Relaxed structures: amorphous B61Zn39 oxide

A learned potential made each cell by melting and quenching, and DFT then relaxed it at 0 K.

A cell of the glass, with its volume free (B26O56Zn17), relaxed in r2SCAN+rVV10:
99
Lattice="10.1616 0 0 0 10.1616 0 0 0 10.1616" pbc="T T T"
O 2.162 5.162 0.028
O 9.746 0.712 0.147
O 6.077 4.261 0.174
O 1.97 0.098 0.253
B 4.912 5.036 0.252
Zn 6.023 9.346 0.263
O 4.418 0.677 0.368
O 6.738 6.838 0.512
O 8.875 8.67 0.644
O 3.253 2.636 1.091
B 8.989 10.036 1.085
B 4.358 1.778 1.192
Zn 7.127 2.403 1.151
O 7.587 0.437 1.253
O 8.726 3.492 1.304
O 4.229 5.321 1.372
B 2.774 5.468 1.36
O 9.668 5.69 1.719
O 2.319 6.771 1.663
B 6.904 7.318 1.745
O 5.414 2.04 1.989
B 2.216 3.088 2.001
B 9.124 4.431 2.175
O 6.106 8.38 2.214
O 2.234 4.45 2.305
Zn 1.479 0.428 2.408
O 1.252 2.314 2.404
O 9.701 10.041 2.369
B 9.207 6.815 2.473
O 7.838 6.836 2.678
O 2.596 8.775 2.77
B 2.324 7.408 2.85
O 10.062 7.709 2.996
Zn 7.088 10.004 3.035
O 3.322 0.663 3.402
B 9.706 9.095 3.462
O 9.005 4.407 3.558
B 3.459 9.49 3.587
O 6.676 4.15 3.654
Zn 4.821 1.702 3.926
B 5.396 4.541 4.003
Zn 2.851 4.975 4.107
O 2.249 6.796 4.065
Zn 5.601 7.57 4.144
O 8.403 9.016 4.127
O 4.441 3.555 4.212
O 4.974 5.797 4.212
B 7.847 4.47 4.277
O 0.572 9.599 4.356
O 6.48 0.953 4.515
O 4.31 8.941 4.493
B 8.181 8.19 5.242
O 8.662 1.32 5.323
Zn 0.985 7.358 5.419
B 7.303 1.181 5.559
O 7.874 4.873 5.598
O 6.865 8.03 5.599
B 1.017 9.887 5.622
O 2.379 4.131 5.766
O 9.22 7.652 5.907
Zn 4.084 3.3 6.212
O 1.833 8.985 6.218
O 0.655 0.886 6.295
O 3.95 1.219 6.349
Zn 3.744 9.341 6.333
B 9.558 1.36 6.362
O 0.786 5.753 6.517
B 6.909 4.937 6.617
O 5.899 4.037 6.731
B 1.802 4.898 6.735
O 6.86 1.26 6.881
Zn 9.238 6.19 7.358
Zn 6.496 7.791 7.516
O 9.077 1.816 7.585
O 7.172 5.874 7.607
O 4.574 8.078 7.605
B 3.77 1.334 7.692
B 7.718 1.727 7.864
O 2.381 4.745 7.982
O 4.054 2.563 8.277
O 3.256 0.305 8.403
Zn 5.767 3.426 8.592
O 2.723 7.036 8.711
B 3.758 7.934 8.709
O 7.363 8.808 8.942
O 7.313 2.241 9.047
O 9.301 4.782 9.019
B 2.94 5.669 8.964
O 9.366 7.376 8.962
O 4.351 5.303 9.166
O 1.075 2.113 9.348
Zn 2.562 3.232 9.352
Zn 9.462 2.935 9.54
B 8.529 8.299 9.53
Zn 7.621 5.438 9.701
O 3.953 8.744 9.831
B 3.34 10.099 9.804
B 0.915 0.919 9.998
Zn 0.336 6.066 9.992

A cell of the glass, with its volume free (B26O56Zn17), relaxed in r2SCAN+rVV10:
99
Lattice="10.4452 0 0 0 10.4452 0 0 0 10.4452" pbc="T T T"
O 3.236 3.461 0.415
Zn 7.985 0.777 0.461
O 3.73 6.358 0.617
O 9.394 9.72 0.614
B 4.955 6.089 0.807
O 1.743 8.558 0.76
O 3.929 1.102 0.921
O 9.692 3.987 0.867
O 1.047 5.634 0.996
O 6.175 5.882 1
O 5.501 2.904 1.089
B 10.263 5.211 1.232
B 4.084 2.69 1.29
Zn 2.55 10.184 1.397
B 9.88 3.007 1.781
O 1.106 0.906 1.92
Zn 2.129 7.026 1.895
O 6.943 10.216 2.022
O 8.915 2.021 2.077
O 9.36 5.924 2.093
Zn 7.348 5.194 2.3
Zn 10.04 10.055 2.403
Zn 5.156 0.269 2.481
O 3.712 2.901 2.629
O 0.524 3.064 2.633
O 3.712 9.44 2.798
B 1.159 1.859 2.894
B 7.358 9.215 2.89
B 8.188 2.341 3.268
B 9.982 6.25 3.315
O 8.643 9.017 3.308
O 7.668 3.58 3.382
O 0.511 7.152 3.44
O 6.358 8.392 3.424
O 3.222 7.217 3.501
B 4.553 2.683 3.675
B 3.661 8.493 3.773
O 6.976 6.123 3.989
O 4.889 1.418 4.084
O 8.12 1.385 4.215
O 1.629 1.597 4.164
O 0.504 9.956 4.206
O 4.984 3.796 4.391
O 9.595 5.46 4.382
B 6.651 7.372 4.375
B 1.449 0.325 4.706
Zn 1.99 6.565 4.835
Zn 9.867 8.52 4.885
Zn 7.489 4.505 5.096
O 3.953 8.827 5.12
B 10.379 4.686 5.22
O 9.689 3.541 5.546
B 8.157 1.029 5.551
B 4.42 4.044 5.61
O 1.172 5.025 5.645
O 2.313 0.01 5.74
O 6.588 7.772 5.678
Zn 3.832 1.288 5.806
Zn 5.784 9.511 5.798
O 1.753 8.086 5.941
O 7.21 0.305 6.15
B 2.793 9.023 6.099
B 10.121 2.423 6.238
O 3.588 3.136 6.213
O 4.667 5.253 6.199
O 9.304 1.335 6.28
O 9.499 7.763 6.54
O 0.852 2.432 6.895
O 7.601 5.146 6.914
O 6.642 3.033 6.991
Zn 7.809 7.04 7.031
O 4.83 0.248 7.194
Zn 2.082 4.014 7.161
B 6.655 4.298 7.468
Zn 0.65 7.769 7.506
O 3.216 9.009 7.471
B 4.516 5.215 7.615
Zn 6.499 1.363 7.945
B 4.008 9.94 8.043
O 3.276 5.418 8.095
O 5.639 4.832 8.306
Zn 0.747 1.794 8.65
O 7.128 7.779 8.71
B 7.155 9.003 8.962
O 1.581 3.728 9.177
O 1.301 7.26 9.212
O 7.153 10.249 9.174
O 0.623 9.494 9.323
O 2.696 1.678 9.372
O 5.1 1.857 9.425
O 3.998 10.134 9.398
O 9.875 1.08 9.685
B 2.53 2.982 9.824
Zn 2.284 5.603 9.788
B 3.986 1.038 9.867
B 1.249 8.402 9.943
O 7.3 2.354 10.027
B 10.122 10.248 10.03
B 6.006 2.438 10.34

A cell of the glass, with its volume free (B26O55Zn16), relaxed in r2SCAN+rVV10:
97
Lattice="10.5194 0 0 0 10.5194 0 0 0 10.5194" pbc="T T T"
B 5.823 8.432 0.022
O 7.421 5.146 0.131
B 7.334 6.48 0.414
O 10.291 7.6 0.434
O 6.926 2.119 0.582
B 3.665 4.4 0.769
Zn 5.048 1.864 1.089
O 5.328 8.772 1.225
O 2.529 5.128 1.279
O 1.456 2.278 1.377
O 8.14 7.012 1.386
B 9.333 7.717 1.389
O 4.156 6.759 1.517
O 4.166 3.513 1.653
B 2.889 6.376 1.746
Zn 8.132 1.344 1.881
O 10.048 0.948 1.986
B 0.251 2.122 1.955
B 4.793 7.864 2.188
O 1.976 7.164 2.429
O 9.422 8.541 2.447
O 7.101 10.367 2.437
O 10.296 3.23 2.654
Zn 2.456 3.441 2.74
O 5.057 1.011 3.032
O 3.779 8.623 3.03
B 2.483 8.23 3.096
O 5.824 7.445 3.174
Zn 7.56 8.482 3.198
Zn 10.471 9.918 3.164
O 8.005 2.805 3.285
B 6.187 0.194 3.365
B 9.282 3.187 3.604
B 3.949 1.06 3.949
O 2.944 1.961 3.912
O 1.621 9.003 3.913
O 4.214 5.824 4.045
B 5.526 6.444 4.273
Zn 6.761 3.749 4.434
O 2.198 4.6 4.404
O 6.66 5.585 4.439
O 6.351 10.223 4.623
B 3.486 4.948 4.776
O 9.535 10.342 4.833
O 9.607 3.41 4.905
Zn 4.761 8.983 4.936
O 3.889 0.195 4.997
O 8.342 8.282 5.028
B 2.003 9.001 5.31
O 5.683 2.698 5.623
Zn 0.785 4.064 5.591
O 5.488 7.288 5.572
B 9.063 9.275 5.575
Zn 9.722 1.543 5.679
O 2.862 8.036 5.698
Zn 2.448 1.249 5.93
O 4.026 4.404 5.939
Zn 7.441 6.765 5.88
O 1.486 9.984 6.066
Zn 6.358 0.909 6.151
B 4.514 3.132 6.223
O 0.843 2.207 6.556
O 8.799 5.8 6.676
O 8.14 1.405 6.782
Zn 3.965 6.986 6.816
O 3.803 2.314 7.045
O 9.413 9.217 6.963
O 0.305 4.839 7.399
O 5.377 10.364 7.469
B 9.499 5.318 7.664
O 7.208 8.904 7.691
Zn 0.992 9.658 7.87
B 0.724 1.945 8.025
B 8.548 8.837 7.986
B 8.594 1.393 8.064
B 6.11 9.516 8.267
Zn 4.194 1.024 8.447
O 9.888 1.585 8.416
B 1.27 4.416 8.362
O 4.406 6.217 8.393
O 1.633 0.879 8.468
O 2.246 5.301 8.6
O 1.202 3.14 8.824
O 9.108 5.258 8.992
B 3.584 5.372 9.001
O 0.878 8.201 8.963
O 7.685 1.061 9.091
O 7.739 3.347 9.168
O 8.995 8.481 9.209
O 5.65 9.334 9.522
B 8.074 4.602 9.605
B 10.282 8.083 9.67
B 7.398 2.186 9.835
O 4.048 4.527 10.002
O 3.923 1.266 10.235
Zn 2.105 1.732 10.207
O 6.445 7.241 10.268

A cell of the glass, with its volume free (B26O56Zn17), relaxed in r2SCAN+rVV10:
99
Lattice="10.324 0 0 0 10.324 0 0 0 10.324" pbc="T T T"
O 2.483 5.709 0.103
B 4.675 9.827 0.128
Zn 3.36 3.854 0.163
O 3.649 8.852 0.239
B 10.182 2.437 0.653
B 1.978 1.235 0.761
O 6.538 4.028 0.831
O 0.505 1.289 0.947
O 0.184 5.738 0.861
B 6.466 7.546 1.033
B 2.533 9.168 0.984
Zn 3.904 6.556 1.094
O 5.196 0.099 1.225
O 1.578 8.209 1.209
O 2.585 2.427 1.269
O 7.626 8.205 1.35
Zn 7.216 10.219 1.391
O 2.43 0.053 1.617
O 10.257 3.464 1.625
O 4.348 4.667 1.654
B 9.909 4.817 1.679
B 5.629 4.279 1.877
O 5.515 7.259 1.974
B 1.451 7.56 2.412
Zn 8.845 7.263 2.497
O 7.77 1.172 2.615
O 8.967 5.232 2.552
Zn 4.053 0.586 2.818
O 2.626 6.927 2.838
Zn 1.514 2.699 2.879
O 6.114 4.139 3.125
O 0.326 7.62 3.166
Zn 7.961 3.838 3.481
B 2.867 5.853 3.742
O 1.918 4.873 3.776
Zn 5.768 7.667 3.819
B 7.813 1.154 3.947
O 2.899 1.708 3.909
O 4.945 9.651 3.961
O 7.79 7.395 4.2
O 0.5 3.2 4.525
O 3.981 5.94 4.507
O 8.115 2.325 4.64
O 7.555 0.011 4.718
B 3.463 2.5 4.864
Zn 5.245 4.466 4.873
O 4.815 2.498 5.044
B 1.538 4.079 4.979
B 8.077 6.34 4.99
Zn 0.298 7.886 5.082
O 7.297 5.265 5.191
B 5.001 9.403 5.292
O 2.686 3.425 5.586
O 9.402 6.313 5.606
O 5.193 8.088 5.637
O 9.653 9.546 5.568
B 8.247 9.628 5.623
Zn 9.704 2.348 5.787
O 1.032 5.025 6.061
B 9.995 5.176 6.201
O 1.873 7.883 6.161
O 4.849 0.044 6.29
Zn 3.739 7.049 6.311
O 7.627 9.023 6.695
Zn 5.303 2.231 6.899
O 5.421 4.233 6.925
O 9.262 4.248 6.881
B 2.046 9.017 6.908
O 1.229 10.081 6.965
B 10.141 10.06 6.966
O 9.582 1.061 7.137
Zn 7.299 4.702 7.077
B 3.945 10.301 7.322
O 3.276 9.124 7.547
O 3.57 1.263 7.709
Zn 2.195 4.603 7.679
O 3.709 5.758 7.698
B 8.382 8.596 7.782
O 6.045 6.332 7.852
B 4.99 5.213 7.954
O 9.617 9.124 7.975
O 6.558 1.531 8.157
O 7.875 7.654 8.627
Zn 8.695 1.281 8.784
B 2.767 1.745 8.759
O 2.566 3.086 8.811
B 6.651 7.067 8.823
O 0.707 5.332 8.913
B 6.388 0.522 9.046
Zn 9.392 4.405 8.997
O 7.501 4.505 9.047
O 5.203 10.096 9.194
O 5.123 4.538 9.292
O 2.376 0.887 9.723
O 7.484 0.191 9.807
O 9.513 2.669 9.829
B 6.389 4.339 9.829
O 6.075 7.141 10.083
B 1.171 5.636 10.162

A cell of the glass, with its volume free (B26O55Zn16), relaxed in r2SCAN+rVV10:
97
Lattice="10.2475 0 0 0 10.2475 0 0 0 10.2475" pbc="T T T"
O 1.747 7.893 0.044
B 8.391 6.691 0.198
O 7.969 7.991 0.354
O 6.941 3.301 0.535
O 5.008 2.011 0.592
B 3.685 2.341 0.587
B 8.303 0.247 0.845
Zn 8.633 4.116 1.077
O 9.658 0.382 1.176
B 6.048 2.645 1.328
B 2.046 8.456 1.281
O 8.563 6.016 1.366
O 1.553 9.741 1.608
O 2.972 2.321 1.739
O 1.079 4.236 1.765
Zn 5.729 9.627 1.81
B 0.142 9.667 1.751
O 7.399 0.377 1.855
O 2.817 7.758 2.113
O 6.233 7.769 2.338
Zn 8.184 7.722 2.45
O 9.953 8.573 2.437
O 9.388 3.028 2.495
O 6.14 2.596 2.679
B 0.429 3.409 2.713
Zn 2.762 0.8 2.809
Zn 2.753 4.015 2.804
O 4.129 9.654 2.847
B 3.518 8.396 3.213
Zn 8.044 1.802 3.26
B 5.671 7.195 3.4
O 1.219 3.084 3.794
O 4.405 7.435 3.819
O 4.201 4.687 3.85
Zn 0.57 7.845 4.028
Zn 5.903 3.584 4.299
O 2.221 5.839 4.342
O 6.527 6.473 4.299
O 2.443 8.707 4.317
O 10.148 6.006 4.375
O 7.964 8.358 4.482
O 8.446 0.537 4.658
O 2.48 0.839 4.73
B 3.565 5.564 4.699
O 7.839 3.305 4.847
B 1.028 5.421 4.921
B 7.074 7.501 5.066
B 2.788 9.852 5.071
Zn 8.81 4.826 5.235
B 8.581 9.539 5.26
O 10.03 9.005 5.447
Zn 1.65 2.638 5.723
O 3.967 6.004 5.939
O 0.929 4.608 6.014
Zn 8.473 1.908 6.099
O 5.285 3.504 6.075
O 4.837 1.188 6.209
O 3.526 9.47 6.242
O 6.62 7.662 6.332
O 0.205 1.527 6.374
Zn 3.053 7.552 6.506
B 0.48 8.79 6.624
O 8.034 9.578 6.609
B 4.516 0.053 6.824
B 4.646 2.487 6.783
O 1.125 7.57 6.763
Zn 5.333 5.204 7.013
O 8.749 5.755 6.963
O 3.139 2.76 7.133
B 7.309 8.581 7.153
B 0.331 0.834 7.528
Zn 0.361 5.862 7.53
O 0.683 9.738 7.579
O 5.166 9.848 7.93
O 8.277 2.466 7.986
B 8.008 5.706 8.119
O 6.765 5.171 8.237
O 4.99 2.604 8.253
B 3.676 3.206 8.435
O 7.249 8.275 8.436
O 3.854 4.714 8.514
O 3.225 6.989 8.59
O 0.114 1.471 8.721
B 2.847 5.607 8.705
B 9.383 2.447 8.81
Zn 6.711 3.219 8.854
O 1.566 5.266 8.931
O 8.719 6.129 9.233
B 4.874 9.367 9.171
B 2.803 8.013 9.448
O 3.548 9.152 9.507
O 3.001 2.792 9.694
O 9.604 3.422 9.737
B 7.331 8.93 9.67
O 7.982 10.197 9.802
O 5.83 9.127 10.101
Zn 1.21 3.713 10.153

A cell of the glass, with its volume free (B26O56Zn17), relaxed in r2SCAN+rVV10:
99
Lattice="10.3147 0 0 0 10.3147 0 0 0 10.3147" pbc="T T T"
B 2.748 3.092 0.008
B 9.105 9.797 0.081
Zn 10.124 3.774 0.232
O 4.715 1.107 0.313
B 0.889 6.248 0.325
O 0.792 7.579 0.31
O 1.644 2.455 0.421
O 6.318 8.5 0.443
Zn 1.579 0.523 0.466
O 8.578 5.434 0.503
O 4.324 5.525 0.864
O 3.836 3.174 1.049
O 3.623 8.463 1.031
B 4.558 1.955 1.354
O 1.115 5.436 1.437
O 9.108 9.551 1.443
B 4.017 4.515 1.67
B 8.449 4.858 1.731
B 6.168 8.927 1.718
O 9.125 3.656 1.899
Zn 0.345 8.525 1.95
O 6.427 10.254 2.046
O 1.915 9.783 2.105
B 2.915 8.833 2.164
O 4.938 1.791 2.607
O 5.842 8.021 2.655
O 7.789 5.534 2.752
B 0.754 5.707 2.758
Zn 4.478 6.672 2.768
O 3.865 4.67 2.981
Zn 8.488 0.047 3.13
B 5.932 0.777 3.094
O 0.377 6.968 3.11
O 3.172 8.084 3.275
O 7.162 1.536 3.532
Zn 10.188 2.918 3.469
O 10.262 0.932 3.616
O 0.777 4.648 3.61
B 6.791 5.193 3.623
O 6.447 3.812 3.674
B 7.386 2.818 3.941
O 5.374 0.059 4.211
B 0.912 0.231 4.313
O 6.016 6.043 4.305
Zn 4.546 3.551 4.381
Zn 6.612 7.932 4.419
O 8.124 9.025 4.443
Zn 9.587 7.902 4.473
O 8.51 3.168 4.594
O 0.781 9.221 4.659
O 2.005 0.894 4.907
Zn 2.291 8.058 5.008
B 4.996 0.708 5.343
O 2.61 6.166 5.311
Zn 0.827 5.134 5.432
O 5.045 2.047 5.526
O 0.653 2.715 5.624
O 9.655 6.453 5.702
B 1.701 1.842 5.861
Zn 9.19 2.24 6.092
O 3.831 4.243 6.069
B 3.334 5.489 6.246
O 4.493 10.288 6.399
O 5.622 8.213 6.522
O 7.56 6.959 6.58
B 4.462 8.978 6.677
B 8.892 6.592 6.796
O 3.234 8.399 6.906
O 2.342 1.919 7.067
Zn 4.156 2.636 7.199
O 0.884 4.922 7.3
B 6.641 7.687 7.281
O 8.186 1.809 7.516
O 3.546 6.06 7.502
O 1.396 7.239 7.896
B 2.904 7.313 7.872
Zn 1.271 3.216 8.05
O 9.372 6.392 8.073
B 0.56 5.973 8.166
B 8.595 2.426 8.634
O 6.743 7.803 8.631
O 5.468 2.274 8.711
O 9.885 2.787 8.93
O 6.121 4.63 8.921
Zn 0.864 8.764 8.944
B 6.412 3.309 9.05
O 5.877 10.165 8.975
O 3.001 3.694 9.165
Zn 4.266 5.387 9.239
O 3.507 7.528 9.189
B 5.407 1.005 9.429
Zn 7.573 6.15 9.428
O 0.775 5.471 9.521
O 8.084 9.594 9.538
O 2.586 9.676 9.531
O 7.613 2.872 9.551
B 6.748 9.11 9.573
O 10.294 10.213 9.806
B 3.259 8.607 10.025
